Relaxed structures: KLi2F3

Biaxial strain was applied to KLi2F3 in the (010) plane. Positive strain is tensile. Indices refer to the conventional cell of the ordered crystal (Immm). The atoms and the rest of the lattice relaxed, so that the only stress is the imposed one.

KLi2F3 (Immm), relaxed in HSE06 (our DFT code):
{"group": "Immm", "cell": {"a": 3.473, "b": 4.053, "c": 9.919}, "sites": [["F", "2c", 0, 0, 0.5], ["F", "4j", 0, 0.5, 0.2775], ["K", "2a", 0, 0, 0], ["Li", "4i", 0, 0, 0.3089]]}

KLi2F3 (Immm), relaxed in HISS (our DFT code):
{"group": "Immm", "cell": {"a": 3.459, "b": 4.027, "c": 9.884}, "sites": [["F", "2c", 0, 0, 0.5], ["F", "4j", 0, 0.5, 0.2784], ["K", "2a", 0, 0, 0], ["Li", "4i", 0, 0, 0.3087]]}

KLi2F3 (Immm), relaxed in LDA (SIESTA):
{"group": "Immm", "cell": {"a": 3.356, "b": 3.938, "c": 9.765}, "sites": [["F", "2c", 0, 0, 0.5], ["F", "4j", 0, 0.5, 0.2838], ["K", "2a", 0, 0, 0], ["Li", "4i", 0, 0, 0.3092]]}

KLi2F3 (Immm), -1.6% biaxial strain in the (010) plane, relaxed in HSE06 (our DFT code):
{"group": "Immm", "cell": {"a": 3.418, "b": 4.117, "c": 9.759}, "sites": [["F", "2c", 0, 0, 0.5], ["F", "4j", 0, 0.5, 0.2784], ["K", "2a", 0, 0, 0], ["Li", "4i", 0, 0, 0.3092]]}

KLi2F3 (Immm), -1.6% biaxial strain in the (010) plane, relaxed in PBEsol (our DFT code):
{"group": "Immm", "cell": {"a": 3.383, "b": 4.09, "c": 9.757}, "sites": [["F", "2c", 0, 0, 0.5], ["F", "4j", 0, 0.5, 0.2815], ["K", "2a", 0, 0, 0], ["Li", "4i", 0, 0, 0.3092]]}

KLi2F3 (Immm), -1.6% biaxial strain in the (010) plane, relaxed in r2SCAN (our DFT code):
{"group": "Immm", "cell": {"a": 3.409, "b": 4.067, "c": 9.665}, "sites": [["F", "2c", 0, 0, 0.5], ["F", "4j", 0, 0.5, 0.2787], ["K", "2a", 0, 0, 0], ["Li", "4i", 0, 0, 0.3087]]}

KLi2F3 (Immm), -1.6% biaxial strain in the (010) plane, relaxed in HISS (our DFT code):
{"group": "Immm", "cell": {"a": 3.403, "b": 4.086, "c": 9.726}, "sites": [["F", "2c", 0, 0, 0.5], ["F", "4j", 0, 0.5, 0.2794], ["K", "2a", 0, 0, 0], ["Li", "4i", 0, 0, 0.3089]]}

KLi2F3 (Immm), -0.8% biaxial strain in the (010) plane, relaxed in HSE06 (our DFT code):
{"group": "Immm", "cell": {"a": 3.446, "b": 4.085, "c": 9.838}, "sites": [["F", "2c", 0, 0, 0.5], ["F", "4j", 0, 0.5, 0.278], ["K", "2a", 0, 0, 0], ["Li", "4i", 0, 0, 0.3091]]}

KLi2F3 (Immm), -0.8% biaxial strain in the (010) plane, relaxed in PBEsol (our DFT code):
{"group": "Immm", "cell": {"a": 3.411, "b": 4.061, "c": 9.836}, "sites": [["F", "2c", 0, 0, 0.5], ["F", "4j", 0, 0.5, 0.2811], ["K", "2a", 0, 0, 0], ["Li", "4i", 0, 0, 0.3091]]}

KLi2F3 (Immm), -0.8% biaxial strain in the (010) plane, relaxed in r2SCAN (our DFT code):
{"group": "Immm", "cell": {"a": 3.436, "b": 4.039, "c": 9.744}, "sites": [["F", "2c", 0, 0, 0.5], ["F", "4j", 0, 0.5, 0.2783], ["K", "2a", 0, 0, 0], ["Li", "4i", 0, 0, 0.3086]]}

KLi2F3 (Immm), -0.8% biaxial strain in the (010) plane, relaxed in HISS (our DFT code):
{"group": "Immm", "cell": {"a": 3.431, "b": 4.056, "c": 9.805}, "sites": [["F", "2c", 0, 0, 0.5], ["F", "4j", 0, 0.5, 0.2789], ["K", "2a", 0, 0, 0], ["Li", "4i", 0, 0, 0.3088]]}

KLi2F3 (Immm), +0.8% biaxial strain in the (010) plane, relaxed in HSE06 (our DFT code):
{"group": "Immm", "cell": {"a": 3.502, "b": 4.023, "c": 9.997}, "sites": [["F", "2c", 0, 0, 0.5], ["F", "4j", 0, 0.5, 0.2769], ["K", "2a", 0, 0, 0], ["Li", "4i", 0, 0, 0.3087]]}

KLi2F3 (Immm), +0.8% biaxial strain in the (010) plane, relaxed in PBEsol (our DFT code):
{"group": "Immm", "cell": {"a": 3.466, "b": 4.005, "c": 9.995}, "sites": [["F", "2c", 0, 0, 0.5], ["F", "4j", 0, 0.5, 0.2802], ["K", "2a", 0, 0, 0], ["Li", "4i", 0, 0, 0.3088]]}

KLi2F3 (Immm), +0.8% biaxial strain in the (010) plane, relaxed in r2SCAN (our DFT code):
{"group": "Immm", "cell": {"a": 3.492, "b": 3.985, "c": 9.901}, "sites": [["F", "2c", 0, 0, 0.5], ["F", "4j", 0, 0.5, 0.2773], ["K", "2a", 0, 0, 0], ["Li", "4i", 0, 0, 0.3084]]}

KLi2F3 (Immm), +0.8% biaxial strain in the (010) plane, relaxed in HISS (our DFT code):
{"group": "Immm", "cell": {"a": 3.486, "b": 3.999, "c": 9.963}, "sites": [["F", "2c", 0, 0, 0.5], ["F", "4j", 0, 0.5, 0.2779], ["K", "2a", 0, 0, 0], ["Li", "4i", 0, 0, 0.3085]]}

KLi2F3 (Immm), +1.6% biaxial strain in the (010) plane, relaxed in HSE06 (our DFT code):
{"group": "Immm", "cell": {"a": 3.529, "b": 3.993, "c": 10.076}, "sites": [["F", "2c", 0, 0, 0.5], ["F", "4j", 0, 0.5, 0.2763], ["K", "2a", 0, 0, 0], ["Li", "4i", 0, 0, 0.3085]]}

KLi2F3 (Immm), +1.6% biaxial strain in the (010) plane, relaxed in PBEsol (our DFT code):
{"group": "Immm", "cell": {"a": 3.493, "b": 3.978, "c": 10.074}, "sites": [["F", "2c", 0, 0, 0.5], ["F", "4j", 0, 0.5, 0.2797], ["K", "2a", 0, 0, 0], ["Li", "4i", 0, 0, 0.3087]]}

KLi2F3 (Immm), +1.6% biaxial strain in the (010) plane, relaxed in r2SCAN (our DFT code):
{"group": "Immm", "cell": {"a": 3.52, "b": 3.96, "c": 9.98}, "sites": [["F", "2c", 0, 0, 0.5], ["F", "4j", 0, 0.5, 0.2766], ["K", "2a", 0, 0, 0], ["Li", "4i", 0, 0, 0.3083]]}

KLi2F3 (Immm), +1.6% biaxial strain in the (010) plane, relaxed in HISS (our DFT code):
{"group": "Immm", "cell": {"a": 3.514, "b": 3.972, "c": 10.042}, "sites": [["F", "2c", 0, 0, 0.5], ["F", "4j", 0, 0.5, 0.2773], ["K", "2a", 0, 0, 0], ["Li", "4i", 0, 0, 0.3084]]}

KLi2F3 (Immm), +1.6% biaxial strain in the (010) plane, relaxed in LDA (SIESTA):
{"group": "Immm", "cell": {"a": 3.409, "b": 3.894, "c": 9.921}, "sites": [["F", "2c", 0, 0, 0.5], ["F", "4j", 0, 0.5, 0.2831], ["K", "2a", 0, 0, 0], ["Li", "4i", 0, 0, 0.3091]]}

KLi2F3 (Immm), +1.6% biaxial strain in the (010) plane, other dimensions held, relaxed in HSE06 (our DFT code):
{"group": "Immm", "cell": {"a": 3.529, "b": 4.053, "c": 10.076}, "sites": [["F", "2c", 0, 0, 0.5], ["F", "4j", 0, 0.5, 0.2765], ["K", "2a", 0, 0, 0], ["Li", "4i", 0, 0, 0.3088]]}

KLi2F3 (Immm), +1.6% biaxial strain in the (010) plane, other dimensions held, relaxed in PBEsol (our DFT code):
{"group": "Immm", "cell": {"a": 3.493, "b": 4.032, "c": 10.074}, "sites": [["F", "2c", 0, 0, 0.5], ["F", "4j", 0, 0.5, 0.2798], ["K", "2a", 0, 0, 0], ["Li", "4i", 0, 0, 0.3089]]}

KLi2F3 (Immm), +1.6% biaxial strain in the (010) plane, other dimensions held, relaxed in r2SCAN (our DFT code):
{"group": "Immm", "cell": {"a": 3.52, "b": 4.012, "c": 9.98}, "sites": [["F", "2c", 0, 0, 0.5], ["F", "4j", 0, 0.5, 0.2769], ["K", "2a", 0, 0, 0], ["Li", "4i", 0, 0, 0.3085]]}

KLi2F3 (Immm), +1.6% biaxial strain in the (010) plane, other dimensions held, relaxed in HISS (our DFT code):
{"group": "Immm", "cell": {"a": 3.514, "b": 4.027, "c": 10.042}, "sites": [["F", "2c", 0, 0, 0.5], ["F", "4j", 0, 0.5, 0.2774], ["K", "2a", 0, 0, 0], ["Li", "4i", 0, 0, 0.3086]]}
